Relaxed crystal structures

Pd2HfO5 (R-3m), relaxed in r2SCAN:
{"group": "R-3m", "cell": {"a": 3.212, "c": 32.545}, "sites": [["Pd", "6c", 0, 0, 0.2068], ["Hf", "3a", 0, 0, 0], ["O", "3b", 0, 0, 0.5], ["O", "6c", 0, 0, 0.1012], ["O", "6c", 0, 0, 0.3038]]}

Pd2HfO5 (P2/m), relaxed in r2SCAN:
{"group": "P2/m", "cell": {"a": 6.481, "b": 3.17, "c": 9.283, "beta": 98.22}, "sites": [["Pd", "1a", 0, 0, 0], ["Pd", "1e", 0.5, 0.5, 0], ["Pd", "2n", 0.2077, 0.5, 0.321], ["Hf", "2m", 0.7094, 0, 0.3176], ["O", "2m", 0.6997, 0, 0.0793], ["O", "2m", 0.1905, 0, 0.1849], ["O", "2m", 0.2376, 0, 0.4573], ["O", "2n", 0.907, 0.5, 0.3167], ["O", "2n", 0.5103, 0.5, 0.3184]]}

Pd2HfO5 (Imm2), relaxed in r2SCAN:
{"group": "Imm2", "cell": {"a": 12.829, "b": 3.166, "c": 10.071}, "sites": [["Pd", "2a", 0, 0, 0.0135], ["Pd", "2a", 0, 0, 0.503], ["Pd", "4c", 0.36, 0, 0.7568], ["Hf", "4c", 0.3489, 0, 0.2556], ["O", "2b", 0, 0.5, 0.3683], ["O", "2b", 0, 0.5, 0.6412], ["O", "4c", 0.1072, 0, 0.1438], ["O", "4c", 0.2031, 0, 0.3557], ["O", "4c", 0.2225, 0, 0.6573], ["O", "4c", 0.1031, 0, 0.866]]}

Pd2HfO5 (P2/m), relaxed in r2SCAN:
{"group": "P2/m", "cell": {"a": 6.526, "b": 3.164, "c": 46.028, "beta": 92.18}, "sites": [["Pd", "1a", 0, 0, 0], ["Pd", "1e", 0.5, 0.5, 0], ["Pd", "2m", 0.7505, 0, 0.0542], ["Pd", "2n", 0.2493, 0.5, 0.0549], ["Pd", "2m", 0.5115, 0, 0.1098], ["Pd", "2n", 0.0121, 0.5, 0.1089], ["Pd", "2n", 0.6603, 0.5, 0.1741], ["Pd", "2n", 0.182, 0.5, 0.2454], ["Pd", "2n", 0.7011, 0.5, 0.3186], ["Pd", "2n", 0.2205, 0.5, 0.391], ["Pd", "2n", 0.7402, 0.5, 0.4637], ["Hf", "2m", 0.1634, 0, 0.1729], ["Hf", "2m", 0.6824, 0, 0.2462], ["Hf", "2m", 0.201, 0, 0.3184], ["Hf", "2m", 0.7205, 0, 0.3912], ["Hf", "2m", 0.2401, 0, 0.4637], ["O", "2m", 0.6921, 0, 0.0108], ["O", "2m", 0.058, 0, 0.0433], ["O", "2m", 0.4405, 0, 0.0663], ["O", "2m", 0.819, 0, 0.0966], ["O", "2m", 0.2011, 0, 0.124], ["O", "2m", 0.657, 0, 0.1473], ["O", "2m", 0.6748, 0, 0.201], ["O", "2n", 0.9635, 0.5, 0.1718], ["O", "2n", 0.3604, 0.5, 0.1737], ["O", "2m", 0.1726, 0, 0.2179], ["O", "2m", 0.1905, 0, 0.2724], ["O", "2n", 0.4829, 0.5, 0.2455], ["O", "2n", 0.8814, 0.5, 0.2461], ["O", "2m", 0.6933, 0, 0.2917], ["O", "2m", 0.7087, 0, 0.3456], ["O", "2n", 0.0021, 0.5, 0.3183], ["O", "2n", 0.3999, 0.5, 0.3184], ["O", "2m", 0.2131, 0, 0.3639], ["O", "2m", 0.2278, 0, 0.418], ["O", "2n", 0.5215, 0.5, 0.391], ["O", "2n", 0.9195, 0.5, 0.3911], ["O", "2m", 0.7329, 0, 0.4368], ["O", "2m", 0.7474, 0, 0.4907], ["O", "2n", 0.0412, 0.5, 0.4637], ["O", "2n", 0.4391, 0.5, 0.4637]]}

Pd2HfO5 (P2/m), relaxed in r2SCAN:
{"group": "P2/m", "cell": {"a": 7.154, "b": 3.161, "c": 41.812, "beta": 95.14}, "sites": [["Pd", "1a", 0, 0, 0], ["Pd", "1d", 0.5, 0, 0], ["Pd", "2n", 0.281, 0.5, 0.0604], ["Pd", "2n", 0.7808, 0.5, 0.0603], ["Pd", "2m", 0.0635, 0, 0.1206], ["Pd", "2m", 0.5625, 0, 0.1206], ["Pd", "2n", 0.3466, 0.5, 0.1815], ["Pd", "2n", 0.847, 0.5, 0.1806], ["Pd", "2m", 0.123, 0, 0.2411], ["Pd", "2m", 0.6317, 0, 0.2414], ["Pd", "2n", 0.9074, 0.5, 0.3024], ["Hf", "2n", 0.4031, 0.5, 0.3047], ["Hf", "2m", 0.7094, 0, 0.3728], ["Hf", "2n", 0.1947, 0.5, 0.3797], ["Hf", "2n", 0.7266, 0.5, 0.4571], ["Hf", "2m", 0.2279, 0, 0.4604], ["O", "2m", 0.2181, 0, 0.0314], ["O", "2m", 0.815, 0, 0.0314], ["O", "2n", 0.5174, 0.5, 0.0335], ["O", "2n", 0.0444, 0.5, 0.0872], ["O", "2m", 0.3433, 0, 0.0894], ["O", "2m", 0.7462, 0, 0.089], ["O", "2m", 0.3801, 0, 0.1526], ["O", "2m", 0.7819, 0, 0.1517], ["O", "2n", 0.0827, 0.5, 0.1541], ["O", "2n", 0.6113, 0.5, 0.2082], ["O", "2m", 0.3135, 0, 0.2107], ["O", "2m", 0.9108, 0, 0.2091], ["O", "2m", 0.3256, 0, 0.2762], ["O", "2m", 0.9408, 0, 0.2733], ["O", "2n", 0.6518, 0.5, 0.275], ["O", "2n", 0.1716, 0.5, 0.3291], ["O", "2m", 0.5229, 0, 0.3316], ["O", "2m", 0.8606, 0, 0.3308], ["O", "2m", 0.3775, 0, 0.3834], ["O", "2m", 0.9994, 0, 0.3854], ["O", "2n", 0.6999, 0.5, 0.4011], ["O", "2n", 0.2163, 0.5, 0.4309], ["O", "2m", 0.535, 0, 0.4571], ["O", "2m", 0.9205, 0, 0.4571], ["O", "2n", 0.2468, 0.5, 0.4941]]}

Pd2HfO5 (P21), relaxed in r2SCAN:
{"group": "P2_1", "cell": {"a": 6.534, "b": 6.269, "c": 9.32, "beta": 98.06}, "sites": [["Pd", "2a", 0.0033, 0, -0.0042], ["Pd", "2a", 0.4997, 0.2512, -0.001], ["Hf", "2a", 0.716, -0.0015, 0.3049], ["Pd", "2a", 0.7165, 0.4996, 0.3105], ["Hf", "2a", 0.2212, 0.2511, 0.333], ["Pd", "2a", 0.2148, 0.7425, 0.328], ["O", "2a", 0.7045, -0.0015, 0.072], ["O", "2a", 0.6971, 0.5043, 0.0852], ["O", "2a", 0.1762, 0.9903, 0.1895], ["O", "2a", 0.1802, 0.5068, 0.1871], ["O", "2a", 0.2573, 0.9948, 0.4719], ["O", "2a", 0.2549, 0.5035, 0.472], ["O", "2a", 0.9079, 0.2571, 0.3127], ["O", "2a", 0.9151, 0.7458, 0.3296], ["O", "2a", 0.5203, 0.2565, 0.2963], ["O", "2a", 0.5146, 0.7482, 0.3088]]}

Pd2HfO5 (Pm), relaxed in r2SCAN:
{"group": "Pm", "cell": {"a": 6.554, "b": 3.158, "c": 45.7, "beta": 90.62}, "sites": [["Pd", "1a", 0, 0, 0], ["Pd", "1b", 0.4995, 0.5, 0.0005], ["Pd", "1b", 0.8476, 0.5, 0.0625], ["Pd", "1a", 0.3457, 0, 0.0624], ["Pd", "1a", 0.688, 0, 0.1247], ["Pd", "1b", 0.1879, 0.5, 0.1247], ["Pd", "1b", 0.5295, 0.5, 0.1868], ["Pd", "1a", 0.0297, 0, 0.1868], ["Pd", "1a", 0.3717, 0, 0.249], ["Pd", "1b", 0.8717, 0.5, 0.249], ["Pd", "1b", 0.2136, 0.5, 0.3112], ["Pd", "1a", 0.7137, 0, 0.3112], ["Pd", "1a", 0.0557, 0, 0.3734], ["Pd", "1b", 0.5554, 0.5, 0.3733], ["Pd", "1b", 0.8968, 0.5, 0.4356], ["Pd", "1a", 0.3979, 0, 0.4355], ["Pd", "1a", 0.7395, 0, 0.4981], ["Pd", "1b", 0.2412, 0.5, 0.4974], ["Pd", "1b", 0.5864, 0.5, 0.5609], ["Pd", "1a", 0.083, 0, 0.5581], ["Hf", "1b", 0.0995, 0.5, 0.63], ["Hf", "1a", 0.5993, 0, 0.634], ["Hf", "1b", 0.6109, 0.5, 0.7093], ["Hf", "1a", 0.11, 0, 0.7053], ["Hf", "1b", 0.1236, 0.5, 0.7809], ["Hf", "1a", 0.6235, 0, 0.7848], ["Hf", "1b", 0.6339, 0.5, 0.8602], ["Hf", "1a", 0.1334, 0, 0.8562], ["Hf", "1b", 0.1471, 0.5, 0.9318], ["Hf", "1a", 0.6486, 0, 0.9356], ["O", "1a", 0.3146, 0, 0.0164], ["O", "1a", 0.6825, 0, 0.9833], ["O", "1a", 1.0028, 0, 0.1415], ["O", "1a", 0.3728, 0, 0.1078], ["O", "1a", 0.6866, 0, 0.2659], ["O", "1a", 0.0568, 0, 0.2322], ["O", "1a", 0.3701, 0, 0.3902], ["O", "1a", 0.7408, 0, 0.3565], ["O", "1a", 0.0548, 0, 0.5138], ["O", "1a", 0.4268, 0, 0.481], ["O", "1a", 0.846, 0, 0.0355], ["O", "1a", 0.8494, 0, 0.0896], ["O", "1b", 0.1551, 0.5, 0.0691], ["O", "1b", 0.5375, 0.5, 0.0562], ["O", "1a", 0.5262, 0, 0.1598], ["O", "1a", 0.5328, 0, 0.2138], ["O", "1b", 0.8383, 0.5, 0.1936], ["O", "1b", 0.2209, 0.5, 0.18], ["O", "1a", 0.2104, 0, 0.2842], ["O", "1a", 0.2168, 0, 0.3382], ["O", "1b", 0.5223, 0.5, 0.3179], ["O", "1b", 0.905, 0.5, 0.3044], ["O", "1a", 0.8948, 0, 0.4086], ["O", "1a", 0.8978, 0, 0.4625], ["O", "1b", 0.2061, 0.5, 0.4425], ["O", "1b", 0.5888, 0.5, 0.4285], ["O", "1a", 0.581, 0, 0.5337], ["O", "1a", 0.5747, 0, 0.5883], ["O", "1b", 0.8936, 0.5, 0.5638], ["O", "1b", 0.2764, 0.5, 0.5519], ["O", "1a", 0.1168, 0, 0.6015], ["O", "1a", 0.0912, 0, 0.6603], ["O", "1b", 0.4045, 0.5, 0.636], ["O", "1b", 0.7937, 0.5, 0.6313], ["O", "1a", 0.621, 0, 0.6796], ["O", "1a", 0.6028, 0, 0.7389], ["O", "1b", 0.9173, 0.5, 0.7097], ["O", "1b", 0.3058, 0.5, 0.705], ["O", "1a", 0.1324, 0, 0.752], ["O", "1a", 0.1139, 0, 0.8114], ["O", "1b", 0.4282, 0.5, 0.7865], ["O", "1b", 0.8175, 0.5, 0.7819], ["O", "1a", 0.6443, 0, 0.8305], ["O", "1a", 0.625, 0, 0.8901], ["O", "1b", 0.94, 0.5, 0.8607], ["O", "1b", 0.3295, 0.5, 0.8556], ["O", "1a", 0.1587, 0, 0.9026], ["O", "1a", 0.1304, 0, 0.9608], ["O", "1b", 0.4524, 0.5, 0.9381], ["O", "1b", 0.8391, 0.5, 0.9324]]}

Pd2HfO5 (P-1), relaxed in r2SCAN:
{"group": "P-1", "cell": {"a": 7.114, "b": 6.371, "c": 18.238, "alpha": 89.61, "beta": 94.07, "gamma": 63.62}, "sites": [["Hf", "2i", 0.3772, 0.0584, 0.0858], ["Hf", "2i", 0.2731, 0.6173, 0.1026], ["Hf", "2i", 0.8241, 0.1057, 0.1031], ["Hf", "2i", 0.8214, 0.5794, 0.0682], ["Pd", "2i", 0.0413, 0.7291, 0.2562], ["Pd", "2i", 0.0378, 0.2431, 0.2556], ["Pd", "2i", 0.5362, 0.7408, 0.2565], ["Pd", "2i", 0.5399, 0.2346, 0.2576], ["Pd", "2i", 0.2279, 0.8885, 0.4174], ["Pd", "2i", 0.2281, 0.387, 0.4173], ["Pd", "2i", 0.7324, 0.8851, 0.4104], ["Pd", "2i", 0.7319, 0.3863, 0.4105], ["O", "2i", 0.7692, 0.3226, 0.0151], ["O", "2i", 0.6818, 0.935, 0.0319], ["O", "2i", 0.8718, 0.3542, 0.1571], ["O", "2i", 0.9499, 0.7517, 0.1437], ["O", "2i", 0.1369, 0.9759, 0.093], ["O", "2i", 0.1453, 0.4003, 0.0551], ["O", "2i", 0.5199, 0.7023, 0.0973], ["O", "2i", 0.5099, 0.2726, 0.12], ["O", "2i", 0.3435, 0.0863, 0.2124], ["O", "2i", 0.3371, 0.5912, 0.22], ["O", "2i", 0.7372, 0.884, 0.2938], ["O", "2i", 0.7366, 0.3886, 0.2964], ["O", "2i", 0.2099, 0.147, 0.3479], ["O", "2i", 0.2017, 0.6535, 0.3501], ["O", "2i", 0.2949, 0.1034, 0.4826], ["O", "2i", 0.2937, 0.6039, 0.4827], ["O", "2i", 0.9227, 0.5401, 0.4269], ["O", "2i", 0.9222, 0.0413, 0.4266], ["O", "2i", 0.5353, 0.734, 0.3939], ["O", "2i", 0.5345, 0.2345, 0.3925]]}

Pd2HfO5 (P2/m), no spin, relaxed in r2SCAN:
{"group": "P2/m", "cell": {"a": 6.572, "b": 3.158, "c": 45.665, "beta": 92.73}, "sites": [["Pd", "1a", 0, 0, 0], ["Pd", "1e", 0.5, 0.5, 0], ["Pd", "2m", 0.7545, 0, 0.0544], ["Pd", "2n", 0.2537, 0.5, 0.055], ["Pd", "2m", 0.5171, 0, 0.1102], ["Pd", "2n", 0.021, 0.5, 0.1089], ["Pd", "2n", 0.6738, 0.5, 0.1755], ["Hf", "2m", 0.1746, 0, 0.1737], ["Pd", "2n", 0.1906, 0.5, 0.2456], ["Pd", "2m", 0.6902, 0, 0.2449], ["Pd", "2n", 0.7068, 0.5, 0.3139], ["Pd", "2m", 0.2054, 0, 0.314], ["Hf", "2n", 0.2224, 0.5, 0.3859], ["Hf", "2m", 0.7233, 0, 0.3876], ["Hf", "2n", 0.741, 0.5, 0.463], ["Hf", "2m", 0.2406, 0, 0.4614], ["O", "2m", 0.6932, 0, 0.0107], ["O", "2m", 0.0611, 0, 0.0435], ["O", "2m", 0.4459, 0, 0.0662], ["O", "2m", 0.8252, 0, 0.0972], ["O", "2m", 0.2116, 0, 0.1236], ["O", "2m", 0.6582, 0, 0.1483], ["O", "2m", 0.7285, 0, 0.202], ["O", "2n", 0.9758, 0.5, 0.1697], ["O", "2n", 0.3742, 0.5, 0.1754], ["O", "2m", 0.1658, 0, 0.218], ["O", "2m", 0.2444, 0, 0.2715], ["O", "2n", 0.4975, 0.5, 0.2387], ["O", "2n", 0.8836, 0.5, 0.2502], ["O", "2m", 0.6533, 0, 0.2876], ["O", "2m", 0.7338, 0, 0.3413], ["O", "2n", 0.0126, 0.5, 0.3084], ["O", "2n", 0.3988, 0.5, 0.3201], ["O", "2m", 0.191, 0, 0.3571], ["O", "2m", 0.2431, 0, 0.4158], ["O", "2n", 0.5281, 0.5, 0.3848], ["O", "2n", 0.9179, 0.5, 0.39], ["O", "2m", 0.7193, 0, 0.4332], ["O", "2m", 0.7615, 0, 0.4926], ["O", "2n", 0.0449, 0.5, 0.4597], ["O", "2n", 0.4357, 0.5, 0.4643]]}

Pd2HfO5 (Pnma), relaxed in r2SCAN:
{"group": "Pnma", "cell": {"a": 9.682, "b": 3.094, "c": 12.091}, "sites": [["Pd", "4c", 0.0795, 0.25, 0.1895], ["Pd", "4c", 0.2244, 0.25, 0.8967], ["Hf", "4c", 0.1263, 0.25, 0.5897], ["O", "4c", 0.0231, 0.25, 0.8769], ["O", "4c", 0.2134, 0.25, 0.0665], ["O", "4c", 0.2926, 0.25, 0.7388], ["O", "4c", 0.4127, 0.25, 0.962], ["O", "4c", 0.4439, 0.25, 0.1874]]}

Pd2O3 (P2/m), no spin, relaxed in r2SCAN:
{"group": "P2/m", "cell": {"a": 6.294, "b": 3.082, "c": 29.149, "beta": 94.28}, "sites": [["Pd", "1a", 0, 0, 0], ["Pd", "1e", 0.5, 0.5, 0], ["Pd", "1c", 0, 0, 0.5], ["Pd", "1h", 0.5, 0.5, 0.5], ["Pd", "2m", 0.2786, 0, 0.0894], ["Pd", "2n", 0.7794, 0.5, 0.0899], ["Pd", "2m", 0.5488, 0, 0.1803], ["Pd", "2n", 0.0429, 0.5, 0.1788], ["Pd", "2n", 0.4276, 0.5, 0.2822], ["Pd", "2m", 0.9228, 0, 0.2786], ["Pd", "2n", 0.9623, 0.5, 0.3894], ["Pd", "2m", 0.4632, 0, 0.3907], ["O", "2m", 0.3179, 0, 0.0209], ["O", "2m", 0.9608, 0, 0.0683], ["O", "2m", 0.5982, 0, 0.1115], ["O", "2m", 0.2278, 0, 0.1562], ["O", "2m", 0.864, 0, 0.2047], ["O", "2m", 0.4247, 0, 0.2388], ["O", "2m", 0.3864, 0, 0.3236], ["O", "2n", 0.1124, 0.5, 0.2661], ["O", "2n", 0.7377, 0.5, 0.2905], ["O", "2m", -0.0034, 0, 0.3467], ["O", "2m", 0.9276, 0, 0.4319], ["O", "2n", 0.6495, 0.5, 0.3782], ["O", "2n", 0.2752, 0.5, 0.4019], ["O", "2m", 0.5393, 0, 0.4582], ["O", "2n", 0.187, 0.5, 0.4882]]}
